Relaxed structures: Pnma SrSnO3(010) on Amm2 BaTiO3(100)

1 cell of SrSnO3(010) on 2 of BaTiO3(100), with [001] along [010]; the film is strained by −0.6% and −0.9% in the plane and +0.7% along its normal. The learned potential PET-MAD placed the film on the substrate, for up to three pairs of terminations. DFT then relaxed up to 6 Å on each side of the interface, with the rest of the substrate held and the rest of the film rigid, and the same atoms of each slab alone.

The interface (10 Ba, 60 O, 10 Sn, 10 Sr and 10 Ti atoms), relaxed in r2SCAN+rVV10:
100
Lattice="-4.0028 4.0134 0 -4.024 -4.0134 0 0 0 51.84" pbc="T T F"
O -5.97 -1.949 6.797
O -1.956 -1.949 6.797
Ba -8.022 -0.003 6.844
Ba -4.009 -0.003 6.844
O -3.953 -1.967 8.703
O -5.979 0.068 8.703
O -1.966 0.068 8.703
Ti -6.043 1.973 8.689
O -3.942 2.046 8.703
Ti -2.029 1.973 8.689
O -5.971 -1.951 10.732
O -1.958 -1.951 10.732
Ba -8.021 0.003 10.74
Ba -4.007 0.003 10.74
O -3.937 -1.958 12.702
Ti -2.053 -2.048 12.702
O -5.971 0.081 12.702
O -1.958 0.081 12.702
Ti -2.043 1.965 12.702
O -3.927 2.055 12.702
Ba -4.019 -4.008 14.688
O -5.97 -1.952 14.688
O -1.957 -1.952 14.688
Ba -4.008 0.005 14.688
O -3.937 -1.958 16.673
Ti -2.053 -2.048 16.673
O -5.971 0.081 16.673
O -1.958 0.081 16.673
Ti -2.043 1.965 16.673
O -3.927 2.055 16.673
Ba -4.019 -4.008 18.659
O -5.97 -1.952 18.659
O -1.957 -1.952 18.659
Ba -4.008 0.005 18.659
Ti -2.067 -2.056 20.644
O -3.93 -1.956 20.633
O -1.956 0.089 20.633
Ti -2.051 1.952 20.645
O -5.969 0.092 20.655
O -3.916 2.058 20.655
Ba -4.028 -4.008 22.627
O -5.94 -1.974 22.627
O -1.979 -1.921 22.628
Ba -4.008 -0.004 22.627
O -5.979 0.083 24.557
Ti -6.054 1.936 24.62
O -3.925 2.048 24.558
Ti -2.073 1.969 24.62
O -3.918 -1.951 24.713
O -1.951 0.1 24.714
O -6.074 -1.75 26.524
Sr -4.04 -0.026 26.489
Sr -0.028 -0.026 26.49
O -5.759 1.956 26.524
O -3.952 -2.296 28.328
O -2.296 0.069 28.328
Sn -5.948 -1.949 28.564
Sn -1.956 -1.929 28.563
O -5.622 0.066 28.771
O -3.942 2.405 28.77
O -5.761 -2.234 30.592
O -2.241 -1.743 30.592
Sr -7.833 0.153 30.579
Sr -3.861 0.194 30.58
O -5.666 0.064 32.339
O -3.945 2.359 32.334
Sn -5.962 -1.941 32.617
Sn -1.947 -1.941 32.617
O -3.952 -2.23 32.9
O -2.232 0.067 32.895
O -6.178 -1.635 34.651
Sr -4.035 -0.07 34.652
Sr -0.073 -0.02 34.652
O -5.635 1.86 34.652
O -3.952 -2.231 36.404
O -2.233 0.067 36.409
Sn -5.961 -1.941 36.687
Sn -1.947 -1.941 36.686
O -5.666 0.064 36.962
O -3.945 2.361 36.97
O -5.743 -2.246 38.721
O -2.262 -1.73 38.72
Sr -7.826 0.151 38.721
Sr -3.865 0.194 38.721
O -5.666 0.064 40.477
O -3.945 2.359 40.472
Sn -5.959 -1.944 40.745
Sn -1.95 -1.94 40.746
O -3.955 -2.241 41.036
O -2.243 0.065 41.033
O -6.172 -1.655 42.769
Sr -4.021 -0.068 42.836
Sr -0.067 -0.006 42.838
O -5.663 1.863 42.772
O -3.958 -2.149 44.573
O -2.149 0.063 44.575
Sn -6.012 -1.923 44.776
Sn -5.932 2.023 44.778
O -5.618 0.048 45.036
O -3.96 2.41 45.04

The strained slab of Pnma SrSnO3(010) alone (30 O, 10 Sn and 10 Sr atoms), relaxed in r2SCAN+rVV10:
50
Lattice="-4.0028 4.0134 0 -4.024 -4.0134 0 0 0 32" pbc="T T F"
O -6.094 -1.686 6.74
O -5.698 1.939 6.739
Sr -4.137 -0.007 6.902
Sr -4.011 3.893 6.902
O -3.959 -2.325 8.562
O -2.327 0.064 8.562
Sn -5.962 -1.955 8.762
Sn -1.963 -1.941 8.762
O -5.599 0.06 9.028
O -3.949 2.43 9.028
O -5.766 -2.238 10.808
O -2.247 -1.746 10.808
Sr -7.831 0.164 10.827
Sr -3.852 0.198 10.828
O -5.667 0.065 12.56
O -3.946 2.36 12.555
Sn -5.962 -1.94 12.838
Sn -1.948 -1.94 12.839
O -3.953 -2.229 13.121
O -2.232 0.068 13.117
O -6.179 -1.634 14.872
Sr -4.035 -0.069 14.873
Sr -0.074 -0.019 14.873
O -5.636 1.861 14.873
O -3.952 -2.23 16.625
O -2.234 0.068 16.63
Sn -5.961 -1.94 16.908
Sn -1.948 -1.94 16.907
O -5.666 0.065 17.183
O -3.945 2.362 17.191
O -5.744 -2.245 18.942
O -2.263 -1.729 18.941
Sr -7.827 0.152 18.942
Sr -3.866 0.195 18.942
O -5.667 0.065 20.698
O -3.946 2.36 20.693
Sn -5.96 -1.943 20.966
Sn -1.95 -1.939 20.967
O -3.956 -2.24 21.257
O -2.243 0.066 21.254
O -6.173 -1.654 22.99
O -5.663 1.864 22.993
Sr -4.022 -0.067 23.057
Sr -0.067 -0.005 23.059
O -3.958 -2.148 24.794
O -2.15 0.064 24.797
Sn -6.013 -1.922 24.998
Sn -5.933 2.024 24.999
O -5.619 0.049 25.258
O -3.96 2.411 25.261

The interface (10 Ba, 60 O, 10 Sn, 10 Sr and 10 Ti atoms), relaxed in r2SCAN+rVV10:
100
Lattice="-4.0028 4.0134 0 -4.024 -4.0134 0 0 0 51.84" pbc="T T F"
O -3.867 -1.916 6.786
O -5.926 0.146 6.787
O -1.912 0.146 6.787
O -3.857 2.097 6.786
Ti -6.071 1.95 6.907
Ti -2.057 1.95 6.907
Ba -8.018 0.006 8.704
Ba -4.005 0.006 8.704
O -5.963 -1.945 8.786
O -5.952 2.068 8.786
Ti -2.073 -2.066 10.789
O -3.916 -1.949 10.772
O -5.96 0.1 10.773
O -1.947 0.1 10.773
Ti -2.062 1.947 10.789
O -3.906 2.064 10.772
Ba -4.019 -4.008 12.754
O -5.97 -1.952 12.754
O -1.957 -1.952 12.754
Ba -4.008 0.005 12.754
O -3.937 -1.958 14.739
Ti -2.053 -2.048 14.739
O -5.971 0.081 14.739
O -1.958 0.081 14.739
Ti -2.043 1.965 14.739
O -3.927 2.055 14.739
Ba -4.019 -4.008 16.725
O -5.97 -1.952 16.725
O -1.957 -1.952 16.725
Ba -4.008 0.005 16.725
O -3.937 -1.958 18.711
Ti -2.053 -2.048 18.711
O -5.971 0.081 18.711
O -1.958 0.081 18.711
Ti -2.043 1.965 18.711
O -3.927 2.055 18.711
O -5.975 -1.944 20.693
Ba -8.019 0.001 20.69
Ba -4.012 0.007 20.69
O -5.953 2.057 20.692
O -1.966 0.086 22.65
O -3.933 -1.965 22.651
Ti -2.071 -2.047 22.68
O -5.959 0.097 22.701
Ti -2.042 1.948 22.679
O -3.912 2.068 22.701
O -5.91 -2.008 24.651
O -2.013 -1.889 24.651
Ba -8.008 0.005 24.655
Ba -4.009 0.019 24.656
O -6.201 0.054 26.635
O -3.956 1.827 26.638
Sn -5.98 -1.943 26.764
Sn -5.953 2.052 26.764
O -3.966 -1.736 26.941
O -1.737 0.053 26.943
Sr -3.9 -3.878 28.778
O -6.226 -1.784 28.801
Sr -3.877 0.125 28.779
O -5.798 1.804 28.801
O -3.977 -1.645 30.569
O -1.649 0.041 30.564
Sn -5.977 -1.971 30.826
Sn -1.978 -1.958 30.826
O -6.285 0.045 31.08
O -3.966 1.744 31.076
O -5.68 -2.182 32.853
O -2.181 -1.648 32.852
Sr -4.101 -0.04 32.853
Sr -4.047 3.92 32.853
O -6.266 0.045 34.604
O -3.966 1.76 34.609
Sn -5.984 -1.963 34.887
Sn -1.97 -1.964 34.888
O -3.978 -1.674 35.165
O -1.677 0.04 35.17
Sr -3.897 -3.833 36.922
Sr -3.837 0.129 36.922
O -5.762 1.734 36.922
O -2.265 2.268 36.921
O -3.978 -1.673 38.679
O -1.676 0.04 38.674
Sn -5.984 -1.964 38.956
Sn -1.971 -1.964 38.956
O -6.268 0.045 39.24
O -3.966 1.76 39.232
O -5.68 -2.162 40.989
O -2.168 -1.658 40.989
Sr -4.106 -0.056 40.965
Sr -4.062 3.923 40.966
O -6.341 0.049 42.764
O -3.961 1.688 42.762
Sn -5.97 -1.963 43.03
Sn -1.969 -1.95 43.031
O -3.973 -1.582 43.238
O -1.582 0.046 43.235
Sr -7.798 0.118 44.895
Sr -3.892 0.228 44.896
O -5.837 1.802 45.056
O -2.211 2.186 45.054

The strained slab of Pnma SrSnO3(010) alone (30 O, 10 Sn and 10 Sr atoms), relaxed in r2SCAN+rVV10:
50
Lattice="-4.0028 4.0134 0 -4.024 -4.0134 0 0 0 32" pbc="T T F"
O -6.301 0.061 6.744
O -3.952 1.731 6.748
Sn -6.003 -1.911 7.01
Sn -5.924 2.032 7.01
O -3.974 -1.765 7.203
O -1.77 0.049 7.203
Sr -3.915 -3.841 8.944
Sr -3.844 0.114 8.946
O -6.263 -1.749 9.01
O -5.766 1.77 9.01
O -3.978 -1.665 10.747
O -1.671 0.044 10.742
Sn -5.982 -1.964 11.037
Sn -1.974 -1.959 11.037
O -6.271 0.047 11.306
O -3.966 1.76 11.302
O -5.68 -2.179 13.059
O -2.181 -1.645 13.058
Sr -4.101 -0.037 13.059
Sr -4.047 3.924 13.059
O -6.266 0.049 14.81
O -3.966 1.763 14.815
Sn -5.984 -1.96 15.093
Sn -1.97 -1.961 15.094
O -3.978 -1.671 15.371
O -1.677 0.044 15.376
Sr -3.897 -3.829 17.128
Sr -3.836 0.132 17.128
O -5.762 1.737 17.128
O -2.265 2.271 17.127
O -3.978 -1.669 18.885
O -1.676 0.043 18.88
Sn -5.984 -1.961 19.163
Sn -1.971 -1.961 19.162
O -6.268 0.048 19.445
O -3.966 1.763 19.438
O -5.68 -2.159 21.195
O -2.167 -1.655 21.195
Sr -4.105 -0.052 21.171
Sr -4.062 3.926 21.172
O -6.341 0.052 22.97
O -3.961 1.691 22.968
Sn -5.97 -1.959 23.236
Sn -1.969 -1.947 23.237
O -3.973 -1.578 23.444
O -1.582 0.05 23.441
Sr -7.798 0.121 25.101
Sr -3.892 0.232 25.102
O -5.836 1.805 25.262
O -2.211 2.189 25.26

The interface (10 Ba, 60 O, 10 Sn, 10 Sr and 10 Ti atoms), relaxed in r2SCAN+rVV10:
100
Lattice="-4.0028 4.0134 0 -4.024 -4.0134 0 0 0 51.84" pbc="T T F"
O -5.97 -1.949 6.726
O -1.956 -1.949 6.726
Ba -8.022 -0.003 6.773
Ba -4.009 -0.003 6.773
O -3.953 -1.967 8.632
O -5.979 0.068 8.632
O -1.966 0.068 8.632
Ti -6.043 1.973 8.618
O -3.942 2.046 8.632
Ti -2.029 1.973 8.618
O -5.971 -1.951 10.66
O -1.958 -1.951 10.66
Ba -8.021 0.003 10.669
Ba -4.007 0.003 10.669
O -3.937 -1.958 12.63
Ti -2.053 -2.048 12.63
O -5.971 0.081 12.63
O -1.958 0.081 12.63
Ti -2.043 1.965 12.63
O -3.927 2.055 12.63
Ba -4.019 -4.008 14.616
O -5.97 -1.952 14.616
O -1.957 -1.952 14.616
Ba -4.008 0.005 14.616
O -3.937 -1.958 16.602
Ti -2.053 -2.048 16.602
O -5.971 0.081 16.602
O -1.958 0.081 16.602
Ti -2.043 1.965 16.602
O -3.927 2.055 16.602
Ba -4.019 -4.008 18.588
O -5.97 -1.952 18.588
O -1.957 -1.952 18.588
Ba -4.008 0.005 18.588
O -3.928 -1.955 20.582
O -5.966 0.094 20.561
O -1.953 0.096 20.561
Ti -6.066 1.947 20.563
Ti -2.052 1.947 20.566
O -3.917 2.059 20.582
O -5.977 -1.933 22.56
O -1.963 -1.932 22.55
Ba -8.007 -0.017 22.59
Ba -3.993 -0.015 22.591
O -5.995 0.131 24.403
O -1.97 0.139 24.396
Ti -5.987 1.877 24.489
Ti -1.972 1.88 24.502
O -3.994 -1.892 24.687
O -3.967 2.09 24.689
O -1.978 -1.813 26.452
O -5.991 -1.865 26.558
Sn -3.973 -1.752 26.822
Sn -3.988 2.268 26.824
O -3.941 -3.778 27.046
O -3.982 0.241 27.179
Sr -5.978 0.32 28.812
Sr -1.942 0.279 28.816
O -3.817 -1.896 28.857
O -4.295 2.334 28.856
O -6.035 -1.443 30.59
O -3.644 0.231 30.694
Sn -4.036 -1.759 30.885
Sn -4.011 2.218 30.884
O -0.323 0.233 31.095
O -6.023 1.906 31.123
O -4.239 -1.458 32.91
Sr -6.159 0.15 32.91
Sr -2.102 0.097 32.911
O -3.714 2.021 32.91
O -0.297 0.235 34.661
O -6.024 1.95 34.667
Sn -4.028 -1.774 34.945
Sn -4.018 2.241 34.945
O -6.036 -1.484 35.223
O -3.735 0.23 35.228
O -3.817 -2.089 36.979
Sr -5.894 0.319 36.98
Sr -1.931 0.371 36.98
O -4.323 2.458 36.979
O -6.036 -1.483 38.736
O -3.734 0.23 38.731
Sn -4.029 -1.774 39.014
Sn -4.018 2.24 39.014
O -0.299 0.235 39.297
O -6.024 1.95 39.289
O -4.226 -1.468 41.047
Sr -6.164 0.134 41.022
Sr -2.117 0.1 41.023
O -3.714 2.041 41.047
O -0.372 0.239 42.822
O -6.019 1.878 42.82
Sn -4.027 -1.76 43.089
Sn -4.004 2.241 43.088
O -6.031 -1.392 43.296
O -3.64 0.236 43.293
Sr -1.829 0.308 44.953
Sr -5.95 0.419 44.954
O -3.892 -2.022 45.114
O -4.269 2.376 45.112
